Relaxed structures from a DFT study of CH3CH2C(O)CHCHCHC adsorbed on Ru(0001)

They can include metastable forms and reference structures, such as a clean host or a free molecule. Learned potentials proposed many of the starting structures, and made any amorphous part.

A slab (C7H8ORu64), relaxed in rev-vdW-DF2 with the first 32 atoms held:
80
Lattice="10.8425 0 0 -5.4212 9.3898 0 0 0 25" pbc="T T F"
Ru 0 1.565 6
Ru 2.711 1.565 6
Ru 5.421 1.565 6
Ru 8.132 1.565 6
Ru -1.355 3.912 6
Ru 1.355 3.912 6
Ru 4.066 3.912 6
Ru 6.777 3.912 6
Ru -2.711 6.26 6
Ru 0 6.26 6
Ru 2.711 6.26 6
Ru 5.421 6.26 6
Ru -4.066 8.607 6
Ru -1.355 8.607 6
Ru 1.355 8.607 6
Ru 4.066 8.607 6
Ru 1.355 0.783 8.138
Ru 4.066 0.783 8.138
Ru 6.777 0.783 8.138
Ru 9.487 0.783 8.138
Ru 0 3.13 8.138
Ru 2.711 3.13 8.138
Ru 5.421 3.13 8.138
Ru 8.132 3.13 8.138
Ru -1.355 5.477 8.138
Ru 1.355 5.477 8.138
Ru 4.066 5.477 8.138
Ru 6.777 5.477 8.138
Ru -2.711 7.825 8.138
Ru 0 7.825 8.138
Ru 2.711 7.825 8.138
Ru 5.421 7.825 8.138
Ru 5.411 1.566 10.236
Ru 0.003 1.561 10.271
Ru 2.726 1.555 10.277
Ru 8.155 1.564 10.255
Ru -1.341 3.915 10.268
Ru 1.347 3.916 10.277
Ru 4.078 3.911 10.273
Ru 6.776 3.909 10.288
Ru 0.004 6.248 10.268
Ru -2.705 6.257 10.266
Ru 2.714 6.254 10.269
Ru 5.426 6.255 10.274
Ru -4.055 8.605 10.269
Ru -1.351 8.612 10.278
Ru 1.36 8.595 10.268
Ru 4.068 8.603 10.264
Ru 1.393 0.795 12.328
Ru 6.789 0.769 12.335
Ru 0.026 3.144 12.328
Ru 2.673 3.15 12.325
Ru 8.151 3.166 12.345
Ru 4.069 5.44 12.328
Ru -1.362 5.476 12.332
Ru 1.345 5.468 12.327
Ru 6.771 5.461 12.335
Ru -2.686 7.843 12.334
Ru -0.016 7.775 12.319
Ru 5.461 7.807 12.335
Ru 3.996 0.746 12.425
Ru 9.516 0.793 12.396
Ru 5.408 3.229 12.406
Ru 2.697 7.817 12.359
C 5.369 1.617 13.616
C 7.738 1.594 14.262
H 7.775 2.725 14.322
C 6.406 1.045 14.434
H 5.54 7.64 14.423
O 2.855 8.059 14.401
C 9.015 0.957 14.579
C 3.809 8.938 14.627
H 1.056 0.629 14.906
H 9.778 1.593 15.032
H 6.25 0.158 15.054
C 5.088 8.355 15.184
C -4.685 9.306 15.69
H 4.776 7.643 15.971
H -3.79 8.746 15.996
H 0.38 0.498 16.554

A slab (C7H8ORu64), relaxed in rev-vdW-DF2 with the first 32 atoms held:
80
Lattice="10.8425 0 0 -5.4212 9.3898 0 0 0 25" pbc="T T F"
Ru 0 1.565 6
Ru 2.711 1.565 6
Ru 5.421 1.565 6
Ru 8.132 1.565 6
Ru -1.355 3.912 6
Ru 1.355 3.912 6
Ru 4.066 3.912 6
Ru 6.777 3.912 6
Ru -2.711 6.26 6
Ru 0 6.26 6
Ru 2.711 6.26 6
Ru 5.421 6.26 6
Ru -4.066 8.607 6
Ru -1.355 8.607 6
Ru 1.355 8.607 6
Ru 4.066 8.607 6
Ru 1.355 0.783 8.138
Ru 4.066 0.783 8.138
Ru 6.777 0.783 8.138
Ru 9.487 0.783 8.138
Ru 0 3.13 8.138
Ru 2.711 3.13 8.138
Ru 5.421 3.13 8.138
Ru 8.132 3.13 8.138
Ru -1.355 5.477 8.138
Ru 1.355 5.477 8.138
Ru 4.066 5.477 8.138
Ru 6.777 5.477 8.138
Ru -2.711 7.825 8.138
Ru 0 7.825 8.138
Ru 2.711 7.825 8.138
Ru 5.421 7.825 8.138
Ru 0.007 6.253 10.242
Ru 0.008 1.551 10.277
Ru 2.72 1.555 10.274
Ru 5.422 1.555 10.281
Ru 8.132 1.557 10.257
Ru -1.344 3.91 10.266
Ru 1.35 3.912 10.279
Ru 4.073 3.908 10.27
Ru 6.778 3.907 10.262
Ru -2.698 6.256 10.258
Ru 2.704 6.253 10.273
Ru 5.421 6.258 10.262
Ru -4.065 8.604 10.271
Ru -1.341 8.598 10.285
Ru 1.356 8.601 10.276
Ru 4.087 8.604 10.254
Ru 1.388 0.779 12.323
Ru 4.037 0.802 12.335
Ru 9.445 0.81 12.34
Ru 0.004 3.093 12.326
Ru 2.703 3.138 12.333
Ru 5.415 3.145 12.325
Ru 8.129 3.17 12.311
Ru 4.058 5.447 12.328
Ru 6.791 5.493 12.328
Ru 5.452 7.783 12.315
Ru -2.75 7.85 12.323
Ru 6.824 0.822 12.361
Ru -1.447 5.405 12.385
Ru 1.425 5.415 12.405
Ru 2.746 7.805 12.388
Ru -0.019 7.897 12.463
C -0.034 6.087 13.6
O 8.272 0.746 14.171
C -0.227 7.167 14.519
C 2.193 7.859 14.541
C 3.179 8.877 14.523
C 0.766 8.185 14.584
H 5.26 9.309 14.859
H 2.491 6.903 14.986
H -1.182 7.292 15.039
H 0.486 9.137 15.049
H 4.761 7.66 15.307
C 4.452 8.718 15.321
H 9.347 0.865 16.776
C 4.225 9.197 16.764
H 3.438 8.608 17.258
H 5.15 9.094 17.348

A slab (C7H8ORu64), relaxed in rev-vdW-DF2 with the first 32 atoms held:
80
Lattice="10.8425 0 0 -5.4212 9.3898 0 0 0 25" pbc="T T F"
Ru 0 1.565 6
Ru 2.711 1.565 6
Ru 5.421 1.565 6
Ru 8.132 1.565 6
Ru -1.355 3.912 6
Ru 1.355 3.912 6
Ru 4.066 3.912 6
Ru 6.777 3.912 6
Ru -2.711 6.26 6
Ru 0 6.26 6
Ru 2.711 6.26 6
Ru 5.421 6.26 6
Ru -4.066 8.607 6
Ru -1.355 8.607 6
Ru 1.355 8.607 6
Ru 4.066 8.607 6
Ru 1.355 0.783 8.138
Ru 4.066 0.783 8.138
Ru 6.777 0.783 8.138
Ru 9.487 0.783 8.138
Ru 0 3.13 8.138
Ru 2.711 3.13 8.138
Ru 5.421 3.13 8.138
Ru 8.132 3.13 8.138
Ru -1.355 5.477 8.138
Ru 1.355 5.477 8.138
Ru 4.066 5.477 8.138
Ru 6.777 5.477 8.138
Ru -2.711 7.825 8.138
Ru 0 7.825 8.138
Ru 2.711 7.825 8.138
Ru 5.421 7.825 8.138
Ru -2.707 6.255 10.249
Ru 4.058 8.606 10.213
Ru 0.023 1.565 10.264
Ru 2.705 1.553 10.285
Ru 5.417 1.57 10.277
Ru 8.122 1.568 10.266
Ru -1.352 3.905 10.27
Ru 1.368 3.905 10.269
Ru 4.071 3.894 10.278
Ru 6.783 3.917 10.285
Ru 5.414 6.246 10.277
Ru 0.009 6.259 10.264
Ru 2.723 6.264 10.272
Ru -4.069 8.606 10.274
Ru -1.336 8.619 10.262
Ru 1.368 8.592 10.271
Ru 4.085 0.786 12.325
Ru 6.734 0.799 12.323
Ru 9.486 0.864 12.323
Ru 2.706 3.132 12.341
Ru 5.431 3.128 12.334
Ru 8.132 3.128 12.327
Ru 0.021 3.158 12.324
Ru -1.313 5.449 12.31
Ru 4.04 5.408 12.336
Ru 1.375 5.487 12.337
Ru -2.695 7.766 12.308
Ru 0.041 7.824 12.327
Ru 6.824 5.515 12.386
Ru 2.637 7.804 12.424
Ru 5.445 7.783 12.426
Ru 1.365 0.777 12.494
C 4.001 8.625 13.595
O -3.377 6.853 14.058
C 9.72 0.351 14.437
C 6.347 7.645 14.387
C -4.123 9.092 14.53
C 0.286 0.686 14.653
H -3.141 9.306 14.97
H 8.963 0.822 15.072
H 0.512 1.62 15.174
H 5.306 5.968 15.202
C 5.581 6.986 15.53
H 4.64 7.521 15.718
H -3.483 6.373 16.638
C 6.421 6.918 16.811
H -4.171 7.925 17.178
H 5.865 6.401 17.606

A slab (C7H8ORu64), relaxed in rev-vdW-DF2 with the first 32 atoms held:
80
Lattice="10.8425 0 0 -5.4212 9.3898 0 0 0 25" pbc="T T F"
Ru 0 1.565 6
Ru 2.711 1.565 6
Ru 5.421 1.565 6
Ru 8.132 1.565 6
Ru -1.355 3.912 6
Ru 1.355 3.912 6
Ru 4.066 3.912 6
Ru 6.777 3.912 6
Ru -2.711 6.26 6
Ru 0 6.26 6
Ru 2.711 6.26 6
Ru 5.421 6.26 6
Ru -4.066 8.607 6
Ru -1.355 8.607 6
Ru 1.355 8.607 6
Ru 4.066 8.607 6
Ru 1.355 0.783 8.138
Ru 4.066 0.783 8.138
Ru 6.777 0.783 8.138
Ru 9.487 0.783 8.138
Ru 0 3.13 8.138
Ru 2.711 3.13 8.138
Ru 5.421 3.13 8.138
Ru 8.132 3.13 8.138
Ru -1.355 5.477 8.138
Ru 1.355 5.477 8.138
Ru 4.066 5.477 8.138
Ru 6.777 5.477 8.138
Ru -2.711 7.825 8.138
Ru 0 7.825 8.138
Ru 2.711 7.825 8.138
Ru 5.421 7.825 8.138
Ru 5.428 6.252 10.242
Ru 5.428 1.55 10.28
Ru 0 1.555 10.279
Ru 2.71 1.557 10.256
Ru 8.141 1.556 10.274
Ru -1.348 3.909 10.27
Ru 1.358 3.907 10.262
Ru 4.078 3.91 10.266
Ru 6.771 3.911 10.278
Ru -2.717 6.255 10.275
Ru 0.001 6.257 10.26
Ru 2.724 6.255 10.258
Ru -4.063 8.601 10.277
Ru -1.335 8.603 10.257
Ru 1.357 8.604 10.27
Ru 4.08 8.599 10.284
Ru 4.027 0.806 12.346
Ru 6.808 0.776 12.325
Ru 9.458 0.803 12.334
Ru -0.006 3.146 12.324
Ru 5.427 3.094 12.326
Ru 8.125 3.138 12.333
Ru 2.709 3.17 12.311
Ru -1.364 5.445 12.326
Ru 1.373 5.491 12.325
Ru 0.035 7.787 12.314
Ru 2.672 7.85 12.323
Ru 1.402 0.821 12.358
Ru 3.978 5.407 12.386
Ru 6.847 5.415 12.404
Ru -2.673 7.807 12.39
Ru 5.403 7.897 12.459
C 5.394 6.091 13.601
O 2.805 0.788 14.168
C 5.201 7.175 14.517
C -3.223 7.896 14.548
C -4.658 8.202 14.574
C -2.269 8.945 14.575
H -0.243 6.927 14.899
H 5.182 0.115 14.954
H -2.924 6.947 14.999
H 4.245 7.298 15.036
H -4.952 9.153 15.034
C -1.024 8.896 15.433
C -0.488 7.518 15.8
H 4.113 0.056 16.353
H -1.205 6.937 16.399
H 0.436 7.619 16.386

A slab (C7H8ORu64), relaxed in rev-vdW-DF2 with the first 32 atoms held:
80
Lattice="10.8425 0 0 -5.4212 9.3898 0 0 0 25" pbc="T T F"
Ru 0 1.565 6
Ru 2.711 1.565 6
Ru 5.421 1.565 6
Ru 8.132 1.565 6
Ru -1.355 3.912 6
Ru 1.355 3.912 6
Ru 4.066 3.912 6
Ru 6.777 3.912 6
Ru -2.711 6.26 6
Ru 0 6.26 6
Ru 2.711 6.26 6
Ru 5.421 6.26 6
Ru -4.066 8.607 6
Ru -1.355 8.607 6
Ru 1.355 8.607 6
Ru 4.066 8.607 6
Ru 1.355 0.783 8.138
Ru 4.066 0.783 8.138
Ru 6.777 0.783 8.138
Ru 9.487 0.783 8.138
Ru 0 3.13 8.138
Ru 2.711 3.13 8.138
Ru 5.421 3.13 8.138
Ru 8.132 3.13 8.138
Ru -1.355 5.477 8.138
Ru 1.355 5.477 8.138
Ru 4.066 5.477 8.138
Ru 6.777 5.477 8.138
Ru -2.711 7.825 8.138
Ru 0 7.825 8.138
Ru 2.711 7.825 8.138
Ru 5.421 7.825 8.138
Ru 4.082 8.605 10.245
Ru 0.012 1.553 10.271
Ru 2.731 1.569 10.275
Ru 5.419 1.568 10.27
Ru 8.155 1.563 10.284
Ru -1.349 3.912 10.269
Ru 1.364 3.913 10.273
Ru 4.077 3.905 10.268
Ru 6.783 3.911 10.272
Ru 2.717 6.248 10.26
Ru -2.704 6.255 10.269
Ru 0.006 6.258 10.262
Ru 5.426 6.269 10.27
Ru -4.07 8.607 10.289
Ru -1.347 8.605 10.267
Ru 1.348 8.601 10.254
Ru 1.382 0.822 12.323
Ru 6.789 0.838 12.326
Ru 0.004 3.125 12.333
Ru 8.157 3.132 12.332
Ru 2.71 3.16 12.323
Ru 5.446 3.158 12.323
Ru -1.352 5.449 12.315
Ru 1.36 5.446 12.319
Ru 4.067 5.434 12.327
Ru 6.756 5.495 12.331
Ru -2.745 7.806 12.348
Ru 4.088 0.796 12.366
Ru 9.514 0.89 12.405
Ru -0.018 7.788 12.397
Ru 2.686 7.799 12.361
Ru 5.468 7.795 12.428
C 4.104 8.679 13.628
C 1.717 8.733 14.248
H 7.089 0.477 14.293
O 4.45 0.551 14.381
H -2.868 7.917 14.398
C 3.041 8.169 14.454
C 0.486 8.025 14.57
C -0.804 8.641 14.568
H 0.572 7.039 15.036
H 3.181 7.317 15.129
C -1.993 7.892 15.124
H -1.748 6.83 15.274
H 2.611 0.201 16.205
C -2.537 8.546 16.399
H -3.425 8.006 16.755
H -1.775 8.526 17.193
